Relaxed structures: amorphous Zr65Ti22Bi13 oxide

A learned potential made each cell by melting and quenching, and DFT then relaxed it at 0 K.

A cell of the glass, with its volume free (Bi4O66Ti8Zr22), relaxed in r2SCAN+rVV10:
100
Lattice="10.7365 0 0 0 10.7365 0 0 0 10.7365" pbc="T T T"
O 6.999 0.405 0.102
O 7.074 3.32 0.215
O 9.98 4.339 0.256
Zr 2.478 7.383 0.351
Zr 5.675 9.747 0.396
Ti 8.956 0.127 0.563
O 4.602 4.505 0.71
O 10.71 10.387 0.7
Zr 2.632 0.794 0.808
O 1.968 5.285 1.03
Bi 8.719 7.447 0.988
O 1.809 2.786 1.143
O 2.715 9.413 1.168
Zr 5.539 2.697 1.27
O 9.11 1.956 1.41
O 6.821 6.375 1.524
O 4.244 6.803 1.648
O 4.674 0.719 1.713
Zr 0.345 4.095 1.919
O 8.381 9.918 2.034
O 1.658 7.384 2.426
O 5.709 9.12 2.384
O 1.773 0.631 2.646
Zr 3.415 5.174 2.576
O 10.161 6.008 2.583
O 6.668 1.984 3.022
O 4.541 3.559 3.007
Ti 8.581 2.393 3.108
Zr 1.922 9.284 3.093
O 8.535 4.135 3.204
Zr 5.794 7.18 3.265
O 10.723 9.772 3.363
Zr 5.432 0.123 3.544
O 10.699 2.811 3.48
O 1.663 4.863 3.631
O 7.751 7.612 3.766
Ti 0.528 1.031 3.923
Ti 0.57 6.554 3.876
Zr 8.823 9.392 4.006
O 6.41 5.366 4.118
O 3.921 6.489 4.146
O 3.609 9.934 4.162
O 9.25 0.982 4.267
Zr 8.468 5.789 4.611
Zr 5.752 3.449 4.728
O 2.016 2.123 4.765
O 9.985 7.607 4.793
O 6.998 10.373 4.823
O 4.75 1.538 4.918
O 1.731 7.902 4.867
O 5.369 8.349 5.137
O 10.434 5.211 5.167
O 1.146 10.665 5.3
Zr 1.042 3.753 5.487
Ti 3.62 7.818 5.476
O 7.508 3.113 5.626
Zr 3.043 0.603 5.781
O 9.353 9.769 5.953
Zr 0.404 8.914 6.332
O 5.107 4.42 6.389
Bi 8.659 1.176 6.517
O 7.928 5.806 6.511
Ti 6.164 9.72 6.51
O 10.705 2.454 6.643
O 2.321 4.733 6.663
O 2.717 9.293 6.684
O 3.746 7.028 7.084
O 4.745 10.732 7.076
O 2.717 1.547 7.532
Zr 7 4.339 7.594
Ti 3.803 5.166 7.609
O 7.429 10.342 7.586
O 5.774 8.422 7.758
O 0.257 10.443 7.861
O 6.321 2.377 8.017
O 10.532 7.845 7.953
Zr 0.722 1.726 8.446
Zr 3.887 8.961 8.387
Bi 8.014 8.15 8.456
Zr 4.608 1.645 8.553
O 3.933 3.602 8.587
O 8.69 3.911 8.645
O 5.879 5.542 8.79
Bi 10.575 5.835 9.11
O 1.184 3.498 9.201
O 2.174 8.521 9.336
O 3.09 5.85 9.502
O 9.621 1.553 9.602
Zr 0.393 9.455 9.65
O 4.423 10.542 9.667
O 1.701 0.538 9.826
O 8.642 6.427 9.794
O 9.062 9.372 9.947
O 4.446 7.992 10.226
Ti 8.787 3.092 10.274
Zr 2.801 3.931 10.3
O 6.875 8.171 10.448
O 4.023 2.16 10.573
Zr 5.558 6.304 10.643
O 0.39 7.365 10.633

A cell of the glass, with its volume free (Bi4O64Ti7Zr22), relaxed in r2SCAN+rVV10:
97
Lattice="10.8509 0 0 0 10.8509 0 0 0 10.8509" pbc="T T T"
O 0.628 9.587 0.088
O 4.123 9.261 0.275
O 6.701 0.182 0.495
O 5.94 5.951 0.533
O 4.837 3.214 0.566
Zr 0.372 0.701 0.861
O 7.458 3.395 0.894
Ti 9.236 3.76 0.93
O 0.643 7.095 0.932
Zr 2.151 8.67 1.026
O 1.909 1.999 1.401
Zr 7.638 6.575 1.428
O 4.323 0.935 1.488
Zr 6.182 1.928 1.613
O 3.497 7.076 1.61
O 6.669 8.373 1.624
O 10.249 2.51 1.662
O 9.415 5.347 1.774
O 9.198 8.014 1.83
Zr 8.091 9.931 1.793
O 1.981 10.496 2.077
O 10.109 10.492 2.245
O 7.631 0.88 2.675
Zr 10.617 6.968 2.954
O 1.46 8.264 3.002
Ti 3.321 0.633 3.06
Bi 1.195 3.202 3.174
O 5.808 2.288 3.541
O 7.312 6.304 3.477
Zr 3.02 6.721 3.57
O 3.145 2.324 3.818
O 7.622 9.583 3.896
Zr 0.46 10.113 3.932
O 4.716 10.646 3.937
O 0.252 1.441 3.976
O 1.297 5.787 3.956
Bi 6.128 8.076 4.006
O 4.132 5.153 4.053
O 9.731 5.711 4.308
Zr 6.743 0.567 4.544
O 2.308 10.619 4.6
O 10.485 8.313 4.707
Zr 4.715 3.446 4.844
O 3.638 8.075 4.828
O 0.95 3.441 5.448
O 6.556 4.202 5.446
Zr 7.995 5.661 5.422
O 8.277 1.443 5.464
Zr 10.357 1.893 5.849
Zr 0.235 5.254 5.81
Zr 3.759 9.85 5.788
O 10.547 10.608 5.814
O 9.252 3.811 5.852
O 6.886 7.316 6.032
O 5.87 9.905 5.983
O 5.722 1.747 6.104
O 3.865 3.311 6.702
O 9.562 6.566 6.669
Zr 7.516 2.898 6.818
O 1.822 6.414 6.837
Zr 10.346 8.687 6.82
O 1.744 9.198 7.136
O 3.346 0.459 7.273
O 4.254 8.402 7.403
Zr 6.465 8.737 7.52
O 8.516 9.179 7.499
O 0.831 1.774 7.572
O 7.745 4.898 7.718
Ti 4.695 1.806 7.766
O 9.127 1.888 7.848
O 0.023 4.452 7.885
Ti 2.612 7.751 7.887
Ti 1.536 0.172 8.129
Bi 2.611 4.44 8.199
O 6.358 2.436 8.438
O 10.67 10.202 8.366
Zr 9.353 5.706 8.618
O 6.742 10.52 8.636
O 10.59 7.478 8.728
Zr 8.801 0.039 8.887
Ti 10.739 2.821 9.041
O 3.944 2.995 9.083
O 4.23 5.699 9.208
O 5.911 8.32 9.512
O 4.57 0.696 9.555
O 2.597 7.725 9.708
O 1.928 0.565 9.828
O 1.452 3.178 9.857
Bi 5.908 4.266 9.857
O 9.57 4.052 9.977
O 10.062 1.339 10.123
Ti 5.543 10.174 10.212
O 8.579 6.635 10.32
Zr 4.553 7.229 10.605
Zr 10.146 8.089 10.611
O 8.831 9.727 10.601
Zr 3.3 1.935 10.751

A cell of the glass, with its volume free (Bi4O66Ti8Zr22), relaxed in r2SCAN+rVV10:
100
Lattice="10.8724 0 0 0 10.8724 0 0 0 10.8724" pbc="T T T"
O 9.608 0.804 0.044
Zr 2.845 0.036 0.408
O 3.724 8.767 0.514
Zr 5.654 4.439 0.551
O 1.008 4.192 0.721
O 3.553 5.088 0.667
O 7.591 3.736 0.776
O 6.675 6.197 0.905
O 7.025 8.6 0.941
O 6.99 0.834 1.022
Zr 0.237 2.068 0.957
Zr 9.363 4.825 1.269
O 9.926 6.941 1.299
Bi 8.552 10.072 1.508
O 2.193 1.618 1.554
O 4.916 2.712 1.665
O 4.139 0.184 2.145
Ti 1.92 5.046 2.105
Ti 3.34 8.288 2.206
O 9.841 3.023 2.263
Ti 5.742 1.023 2.389
O 2.228 6.881 2.377
O 0.126 0.613 2.486
O 2.115 9.601 2.489
O 5.501 5.1 2.697
Zr 6.833 7.142 2.693
O 8.303 5.509 2.915
O 0.266 5.268 2.95
O 2.759 3.895 3.23
O 4.879 7.867 3.215
Ti 4.707 3.669 3.257
Bi 10.668 7.321 3.312
Zr 2.24 0.555 3.367
O 8.451 0.551 3.499
O 8.195 8.652 3.464
O 6.122 10.472 3.73
O 6.014 2.31 3.785
Zr 9.98 1.784 3.935
O 1.12 2.054 4.337
Ti 7.649 10.195 4.556
O 6.671 6.551 4.678
O 3.752 1.213 4.862
Zr 8.185 4.977 4.906
O 9.083 3.13 5.12
O 4.299 3.785 5.142
O 9.586 6.457 5.139
O 1.916 10.34 5.174
Zr 2.374 3.227 5.337
O 2.914 7.045 5.42
Zr 4.859 7.404 5.39
O 9.96 0.431 5.692
Zr 5.564 2.184 5.817
O 6.768 3.846 5.89
O 7.199 0.824 6.04
O 1.29 4.699 6.006
O 0.229 8.174 6.086
O 4.692 9.333 6.124
O 7.948 9.085 6.227
Ti 3.453 10.726 6.3
Zr 1.488 6.486 6.692
Zr 0.494 10.088 6.66
O 2.286 1.895 6.929
Zr 9.159 7.535 6.923
O 5.404 6.416 6.989
Zr 8.895 1.615 7.099
O 8.272 5.584 7.133
O 4.817 0.792 7.354
O 10.334 2.996 7.378
O 5.01 3.246 7.575
O 2.347 10.068 7.646
Zr 6.307 4.814 7.689
Bi 6.511 10.025 7.762
O 10.634 0.652 8.136
O 10.576 6.435 8.063
O 2.767 6.228 8.237
O 10.622 9.037 8.413
Zr 1.12 2.321 8.455
O 7.937 3.293 8.46
Zr 9.63 4.54 8.585
O 7.921 0.697 8.702
O 8.178 7.841 8.796
O 0.797 4.273 8.927
Ti 4.492 2.074 8.987
O 5.338 8.48 9.186
Bi 3.092 8.379 9.271
O 3.011 3.073 9.384
O 5.881 5.497 9.583
O 4.072 0.444 9.839
Ti 10.743 10.444 9.78
Zr 2.336 5.065 9.92
O 5.815 2.68 10.047
Zr 6.738 7.432 10.13
Zr 10.353 7.408 10.072
O 1.198 1.162 10.156
O 9.12 5.731 10.203
Zr 7.941 2.13 10.348
O 9.765 3.21 10.373
O 1.387 6.845 10.368
O 1.424 9.635 10.426
O 9.702 9.197 10.703

A cell of the glass, with its volume free (Bi6O67Ti7Zr22), relaxed in r2SCAN+rVV10:
102
Lattice="11.0095 0 0 0 11.0095 0 0 0 11.0095" pbc="T T T"
O 9.578 9.232 0.069
Zr 6.15 7.469 0.203
Bi 3.262 1.6 0.258
Ti 2.329 7.984 0.338
O 8.1 3.799 1.047
O 4.106 7.492 0.982
O 2.487 3.753 1.062
Zr 3.839 5.319 1.14
O 6.907 9.115 1.136
O 0.913 7.329 1.213
O 2.435 9.596 1.287
O 6.499 1.828 1.395
O 10.072 0.268 1.508
Zr 9.663 4.96 1.531
Zr 8.6 1.804 1.748
O 5.18 3.931 1.704
Zr 5.84 10.806 1.759
Zr 8.837 9.393 1.972
O 10.362 3.024 2.096
O 9.231 6.974 2.077
Zr 0.982 10.619 2.147
O 1.735 1.466 2.281
O 6.421 6.661 2.29
O 4.314 1.136 2.422
O 7.773 0.006 2.612
Zr 1.313 3.456 2.667
O 0.382 5.321 2.724
O 10.721 9.076 2.737
Ti 0.285 7.256 2.988
O 3.323 5.718 3.062
Zr 5.706 2.732 3.239
Ti 7.806 6.554 3.373
O 5.261 9.809 3.432
O 8.683 4.89 3.512
Bi 3.933 8.04 3.58
O 7.773 2.391 3.676
O 3.583 3.193 3.722
O 8.244 8.53 3.841
O 1.636 7.901 3.972
O 1.804 10.629 4.055
Zr 3.094 1.261 4.26
O 5.835 4.478 4.422
O 1.312 2.625 4.526
O 5.206 1.321 4.816
Zr 3.74 4.839 4.884
O 10.395 6.862 4.869
Zr 8.979 3.373 4.991
O 7.641 6.676 5.267
O 10.427 9.512 5.326
Bi 6.507 10.665 5.306
O 4.625 6.698 5.365
Ti 9.106 8.115 5.404
Ti 1.453 9.311 5.53
O 10.089 1.699 5.635
O 3.338 9.06 5.583
O 1.941 5.22 5.74
O 10.455 4.438 6.113
Zr 6.392 5.344 6.237
O 3.048 1.868 6.298
Ti 0.517 6.133 6.287
O 7.839 3.955 6.502
O 7.938 0.795 6.639
Bi 0.856 2.623 6.572
O 1.118 7.885 6.651
O 4.717 4.18 6.779
O 8.432 9.188 6.773
O 1.107 10.795 6.802
Zr 9.826 10.868 6.802
Zr 4.283 7.923 7.112
O 5.744 9.487 7.081
O 6.114 6.868 7.552
O 9.021 6.787 7.817
Zr 4.078 2.578 7.923
O 5.652 1.252 8.022
O 3.344 6.415 8
O 0.522 5.739 8.198
Zr 7.314 8.337 8.345
O 3.406 9.382 8.275
O 9.753 1.251 8.447
Bi 9.34 4.691 8.442
Zr 7.655 1.423 8.589
O 2.484 3.666 8.643
O 10.482 9.827 8.603
Zr 1.668 10.304 8.752
Ti 2.23 5.433 8.928
O 3.188 0.785 8.956
Zr 5.015 10.506 8.974
O 7.305 10.441 9.095
O 7.398 3.429 9.184
O 5.522 8.484 9.537
Bi 10.259 7.548 9.81
O 1.534 8.528 9.824
O 4.718 2.796 10.077
O 7.865 7.412 10.084
Zr 9.98 0.054 10.264
O 0.95 0.282 10.476
O 9.926 5.371 10.565
O 2.526 6.015 10.621
O 8.455 1.344 10.716
O 5.587 5.508 10.809
Zr 6.354 3.624 10.968
O 4.859 10.899 10.965

A cell of the glass, with its volume free (Bi4O64Ti7Zr22), relaxed in r2SCAN+rVV10:
97
Lattice="10.6856 0 0 0 10.6856 0 0 0 10.6856" pbc="T T T"
Ti 9.152 7.017 0.102
O 10.55 5.616 0.195
O 2.654 1.537 0.301
O 5.616 4.432 0.299
Zr 9.421 3.814 0.542
O 2.36 4.408 0.543
O 5.96 7.523 0.766
Zr 1.267 8.586 0.754
O 5.189 10.029 0.915
O 10.601 2.243 0.999
O 7.748 2.721 1.057
Ti 6.982 9.306 1.12
O 8.05 5.606 1.198
O 2.834 9.797 1.235
Ti 1.153 1.082 1.418
O 2.671 7.174 1.421
O 0.247 10.196 1.363
O 8.473 8.146 1.459
O 7.691 0.2 1.794
Zr 4.297 8.336 1.807
O 4.45 2.974 1.959
Zr 6.321 3.735 2.134
O 0.136 7.449 2.23
Ti 7.063 6.75 2.257
Bi 1.256 5.53 2.382
O 9.86 4.346 2.515
O 5.739 5.603 2.734
O 6.269 8.557 2.888
O 1.763 1.428 3.149
Bi 4.144 1.058 3.163
O 6.354 1.893 3.318
Ti 8.023 0.781 3.648
O 3.944 8.744 3.718
O 9.69 1.579 3.827
Zr 9.726 8.319 3.765
O 8.067 6.915 3.883
O 7.431 4.026 4.12
O 0.812 9.551 4.185
Zr 9.531 3.639 4.313
O 2.121 6.661 4.327
O 8.249 9.791 4.297
Bi 3.918 5.173 4.442
O 0.729 4.34 4.596
O 5.401 0.04 4.845
O 4.123 2.523 4.756
Zr 1.012 0.833 5.012
O 5.336 6.72 5.001
Zr 2.456 8.609 5.042
Zr 6.018 8.743 4.954
Ti 6.036 2.572 5.192
O 10.395 7.417 5.322
O 7.707 1.633 5.427
Zr 7.123 5.751 5.56
O 2.723 10.624 5.643
O 5.494 4.292 5.766
O 9.229 5.026 5.843
Zr 0.842 5.862 5.942
O 10.329 0.084 6.31
O 4.311 8.702 6.343
O 2.852 4.894 6.352
O 7.204 7.689 6.392
O 1.689 2.205 6.504
O 2.003 7.631 6.825
Zr 4.598 0.067 6.877
O 5.446 1.984 6.87
O 6.671 10.178 6.931
O 9.804 2.551 7.002
Zr 8.492 0.637 7.081
Zr 3.668 3.164 7.145
O 7.253 4.988 7.449
Zr 9.168 4.279 7.858
O 0.152 5.542 7.867
O 8.81 9.479 8.021
Ti 0.754 2.153 8.137
Bi 0.229 9.246 8.058
O 3.454 1.04 8.247
Zr 3.574 7.823 8.214
Zr 6.919 8.588 8.279
O 5.463 7.004 8.501
O 4.727 4.044 8.693
O 4.902 9.542 8.701
O 8.032 1.59 8.788
O 2.284 3.315 8.763
O 0.46 0.586 8.894
O 2.764 6.329 9.186
O 10.513 3.423 9.332
Zr 6.311 5.306 9.279
O 7.981 7.045 9.428
Zr 1.383 5.025 9.533
O 2.422 9.065 9.495
O 8.15 4.35 9.645
O 10.475 8.127 10.049
O 7.279 9.831 10.073
Zr 3.744 10.677 10.112
O 5.258 1.585 10.222
Zr 7.161 1.193 10.468
Zr 3.908 3.276 10.581

A cell of the glass, with its volume free (Bi4O66Ti8Zr22), relaxed in r2SCAN+rVV10:
100
Lattice="10.6299 0 0 0 10.6299 0 0 0 10.6299" pbc="T T T"
Ti 6.865 9.269 0.031
O 7.096 7.438 0.074
O 4.576 8.615 0.073
O 8.518 10.031 0.232
O 2.71 0.273 0.441
O 2.292 5.481 0.466
O 7.406 5.137 0.58
O 10.278 8.192 0.553
Ti 1.384 1.624 0.768
O 9.283 2.733 0.799
O 0.082 0.296 0.922
O 3.162 2.824 0.926
O 4.894 6.41 1.127
O 6.357 2.43 1.284
Zr 0.806 6.694 1.278
O 2.187 8.197 1.348
Zr 7.936 1.243 1.389
O 6.338 10.28 1.466
Zr 3.734 4.683 1.746
Bi 4.345 0.852 1.941
Ti 6.901 6.332 1.888
Ti 3.854 7.974 1.853
Zr 9.974 9.464 2.169
O 0.943 2.375 2.411
O 8.047 7.943 2.457
Zr 9.813 3.61 2.586
O 0.528 5.187 2.717
O 5.579 4.645 2.894
O 8.313 5.442 2.926
O 4.432 9.384 2.851
O 3.19 6.476 3.041
O 8.369 10.445 2.999
O 8.178 2.468 3.125
O 10.597 7.612 3.053
O 5.858 7.305 3.288
Zr 6.565 9.331 3.412
O 2.921 4.116 3.639
O 5.76 1.02 3.714
O 0.535 10.072 3.736
O 3.087 1.031 3.783
Ti 9.076 6.903 3.793
Zr 6.505 2.953 4.199
Zr 1.817 2.51 4.388
O 10.279 3.016 4.472
Zr 1.612 5.82 4.539
Zr 4.84 5.911 4.529
O 10.149 5.936 5.11
O 8.504 7.992 5.166
O 7.886 4.057 5.337
O 5.878 9.509 5.279
Zr 4.433 0.587 5.448
Ti 1.206 9.805 5.367
O 5.333 4.186 5.463
O 1.179 7.822 5.557
O 3.252 6.343 5.722
Bi 9.13 0.738 5.811
O 1.35 4.193 5.764
O 0.842 1.125 5.898
O 6.273 1.761 5.943
O 2.97 9.636 5.884
O 6.077 6.567 5.978
O 3.136 2.093 6.08
Zr 9.81 4.097 6.21
O 10.392 9.556 6.632
Zr 9.953 7.485 6.676
Zr 6.724 4.822 6.871
Bi 6.605 8.538 7.06
O 8.888 2.44 7.152
Zr 2.685 7.714 7.238
O 8.749 5.724 7.268
O 7.88 10.497 7.3
O 4.777 0.252 7.467
Zr 1.669 2.205 7.556
O 0.884 6.604 7.776
Zr 6.533 1.266 7.96
O 0.208 3.774 8.031
O 4.585 8.217 8.053
O 6.149 3.348 8.16
O 2.835 3.756 8.431
O 9.055 7.944 8.524
O 10.61 1.187 8.626
O 6.479 6.032 8.638
O 2.167 9.17 8.633
O 3.153 6.314 8.762
O 2.795 1.292 8.856
Zr 1.455 5.124 9.15
O 8.491 4.146 9.221
O 6.222 9.966 9.183
Zr 3.86 10.112 9.231
Ti 9.663 2.63 9.336
Bi 10.408 9.657 9.426
Zr 8.503 6.179 9.501
O 5.147 1.651 9.736
O 7.858 1.732 9.691
Ti 3.753 2.788 9.739
Zr 4.876 6.681 9.677
O 0.872 2.972 10.234
Zr 6.709 3.491 10.19
O 4.765 4.383 10.315
O 10.416 5.769 10.298
